Relaxed structures from a DFT study of Mn substituting for Ti at the (011) twin boundary in C54 TiSi2

They can include metastable forms and reference structures, such as a clean host or a free molecule. Learned potentials proposed many of the starting structures, and made any amorphous part.

A bicrystal and its third vector (MnSi128Ti63, net moment 1.6 μB), relaxed in r2SCAN:
192
Lattice="9.5577 5.9227 0.0007 -9.5577 5.9227 0.0008 -0.0001 0.003 23.8765" pbc="T T T"
Ti -0.64 1.709 -0.001
Ti -4.143 4.671 0
Ti 0.637 4.672 0
Ti -5.417 7.633 0
Ti -0.64 7.633 0.002
Ti 4.141 7.633 0
Ti 0.637 10.594 0.001
Si -3.001 2.649 1.153
Si 1.778 2.647 1.153
Si -6.56 5.61 1.153
Si -1.778 5.607 1.153
Si 2.999 5.61 1.153
Si 7.776 5.609 1.153
Si -3.003 8.571 1.155
Si 1.776 8.571 1.154
Si 0.604 0.649 1.992
Si -5.385 3.608 1.99
Si -0.605 3.608 1.989
Si 4.173 3.609 1.989
Si -4.177 6.568 1.989
Si 0.605 6.571 1.991
Si 5.385 6.57 1.99
Si -0.607 9.534 1.994
Ti -1.778 1.573 3.024
Ti -3.001 4.536 3.027
Ti 1.778 4.534 3.026
Ti 6.555 4.535 3.029
Ti -6.558 7.495 3.028
Ti -1.777 7.495 3.025
Ti 3 7.498 3.025
Ti 1.775 10.456 3.027
Si 0.588 2.502 3.979
Si -5.37 5.469 3.98
Si -0.589 5.468 3.977
Si 4.191 5.474 3.973
Si -4.19 8.428 3.971
Si 0.592 8.429 3.98
Si 5.366 8.426 3.974
Si -0.592 11.388 3.979
Si -1.78 3.517 5.016
Si 2.998 3.517 5.011
Si -7.774 6.479 5.023
Si -2.99 6.48 5.017
Si 1.79 6.481 5.015
Si 6.568 6.482 5.025
Si 2.993 9.436 5.021
Si -1.788 9.451 5.025
Ti -0.602 1.471 5.978
Ti -4.181 4.437 5.972
Ti 0.602 4.44 5.969
Ti 5.382 4.436 5.961
Ti -5.369 7.402 5.974
Ti -0.597 7.401 5.974
Ti 4.192 7.394 5.978
Ti 0.582 10.362 5.989
Si -2.989 2.387 6.918
Si 1.796 2.403 6.92
Si 7.752 5.328 6.949
Si -6.561 5.358 6.922
Si -1.781 5.356 6.922
Si 3 5.361 6.92
Si -2.99 8.313 6.911
Si 1.789 8.317 6.922
Si 0.598 0.454 7.954
Si -5.366 3.409 7.967
Si -0.583 3.408 7.954
Si 4.201 3.415 7.951
Si 5.387 6.345 7.995
Si -4.183 6.378 7.975
Si 0.591 6.364 7.963
Si -0.576 9.311 7.966
Ti -1.775 1.391 8.916
Ti -2.995 4.342 8.911
Ti 1.793 4.344 8.913
Mn 6.542 4.359 8.909
Ti -6.538 7.323 8.916
Ti -1.778 7.302 8.911
Ti 3.018 7.29 8.911
Ti 1.771 10.267 8.913
Si 0.605 2.317 9.946
Si -5.383 5.27 9.944
Si -0.601 5.272 9.949
Si 5.393 8.218 9.935
Si -4.153 8.257 9.921
Si -0.583 11.216 9.935
Si 4.161 5.268 9.964
Si 0.607 8.232 9.952
Si -1.804 9.242 10.744
Si -1.775 3.277 10.784
Si 3.004 3.262 10.784
Si -7.775 6.238 10.782
Si -3.006 6.233 10.777
Si 1.782 6.232 10.784
Si 6.561 6.204 10.764
Si 3.003 9.19 10.778
Ti -0.643 1.244 11.927
Ti -4.139 4.202 11.932
Ti 0.64 4.213 11.936
Ti 5.416 4.207 11.946
Ti -5.408 7.176 11.928
Ti -0.648 7.179 11.924
Ti 4.149 7.169 11.932
Ti 0.616 10.132 11.916
Si -1.771 3.272 13.089
Si 3.006 3.272 13.09
Si -7.788 6.23 13.086
Si -3.003 6.237 13.08
Si 1.777 6.235 13.087
Si 6.555 6.237 13.085
Si -1.783 9.209 13.064
Si 2.997 9.194 13.084
Si 0.604 2.308 13.924
Si -5.385 5.274 13.917
Si -0.608 5.277 13.919
Si 4.172 5.275 13.929
Si -4.177 8.233 13.926
Si 0.602 8.233 13.919
Si 5.381 8.234 13.927
Si -0.607 11.192 13.925
Ti 6.555 4.348 14.948
Ti -1.778 1.386 14.957
Ti -3.003 4.349 14.951
Ti 1.776 4.348 14.955
Ti -6.559 7.307 14.955
Ti -1.78 7.313 14.951
Ti 2.998 7.311 14.954
Ti 1.775 10.27 14.956
Si 0.589 0.454 15.908
Si -5.371 3.414 15.908
Si -0.592 3.414 15.908
Si 4.187 3.413 15.909
Si -4.191 6.375 15.908
Si 0.587 6.377 15.908
Si 5.369 6.375 15.909
Si -0.594 9.34 15.904
Si -2.995 2.404 16.948
Si 1.786 2.403 16.949
Si -6.568 5.366 16.947
Si -1.789 5.365 16.947
Si 2.99 5.366 16.948
Si 7.768 5.364 16.948
Si -2.994 8.327 16.947
Si 1.785 8.326 16.949
Ti -0.599 1.483 17.902
Ti -4.185 4.444 17.901
Ti 0.594 4.445 17.901
Ti 5.373 4.443 17.902
Ti -5.376 7.406 17.903
Ti -0.599 7.406 17.901
Ti 4.181 7.406 17.903
Ti 0.594 10.367 17.901
Si -1.789 3.524 18.856
Si 2.99 3.523 18.858
Si -7.773 6.484 18.858
Si -2.994 6.485 18.857
Si 1.785 6.485 18.857
Si 6.562 6.484 18.857
Si -1.789 9.446 18.857
Si 2.99 9.446 18.857
Si 0.588 2.512 19.898
Si -5.37 5.474 19.897
Si -0.592 5.473 19.897
Si 4.187 5.474 19.898
Si -4.191 8.435 19.898
Si 0.588 8.434 19.898
Si 5.367 8.435 19.898
Si -0.592 11.395 19.897
Ti -1.779 1.578 20.849
Ti -3.003 4.54 20.85
Ti 6.555 4.54 20.85
Ti 1.776 4.54 20.851
Ti -6.559 7.502 20.851
Ti -1.779 7.502 20.85
Ti 2.998 7.502 20.851
Ti 1.776 10.463 20.85
Si 0.603 0.653 21.884
Si -5.385 3.615 21.883
Si -0.606 3.616 21.883
Si 4.173 3.614 21.884
Si -4.176 6.577 21.884
Si 0.603 6.578 21.884
Si 5.381 6.576 21.884
Si -0.607 9.538 21.885
Si -3.002 2.654 22.721
Si 1.776 2.653 22.722
Si -6.558 5.615 22.721
Si -1.78 5.615 22.722
Si 3 5.615 22.722
Si 7.778 5.614 22.722
Si -3.002 8.577 22.723
Si 1.777 8.577 22.722
Ti 5.414 4.674 23.875

A bicrystal and its third vector (MnSi32Ti15, net moment 1.8 μB), relaxed in r2SCAN:
48
Lattice="4.7789 0 -0.0006 0 5.9227 0.0022 -0.003 0.0088 23.8111" pbc="T T T"
Ti 4.136 1.711 0.01
Ti 0.631 4.673 0.01
Si 1.774 2.649 1.162
Si 2.994 5.609 1.163
Si 0.604 0.649 1.995
Si 4.168 3.61 1.996
Ti 2.999 1.576 3.033
Ti 1.773 4.537 3.042
Si 0.586 2.499 3.978
Si 4.189 5.476 3.984
Si 1.793 0.568 5.033
Si 3.004 3.53 5.031
Ti 4.189 1.469 5.994
Ti 0.599 4.441 5.98
Si 1.803 2.382 6.893
Si 2.988 5.325 6.938
Si 4.23 3.393 7.944
Si 0.625 0.43 7.982
Ti 3.052 1.392 8.894
Mn 1.769 4.362 8.885
Si 0.641 2.332 9.899
Si 4.189 5.297 9.922
Si 1.789 0.29 10.73
Si 2.981 3.318 10.706
Ti 4.137 1.264 11.868
Ti 0.622 4.214 11.887
Si 1.763 0.333 13.034
Si 2.998 3.298 13.019
Si 0.591 2.322 13.877
Si 4.162 5.291 13.872
Ti 2.99 1.404 14.899
Ti 1.766 4.363 14.894
Si 0.582 0.466 15.856
Si 4.175 3.43 15.853
Si 1.776 2.418 16.894
Si 2.979 5.381 16.893
Ti 4.17 1.499 17.845
Ti 0.584 4.458 17.845
Si 1.774 0.576 18.801
Si 2.98 3.538 18.801
Si 0.578 2.526 19.841
Si 4.177 5.488 19.841
Ti 2.988 1.592 20.794
Ti 1.766 4.554 20.794
Si 0.593 0.667 21.829
Si 4.162 3.628 21.829
Si 1.766 2.667 22.665
Si 2.99 5.628 22.666
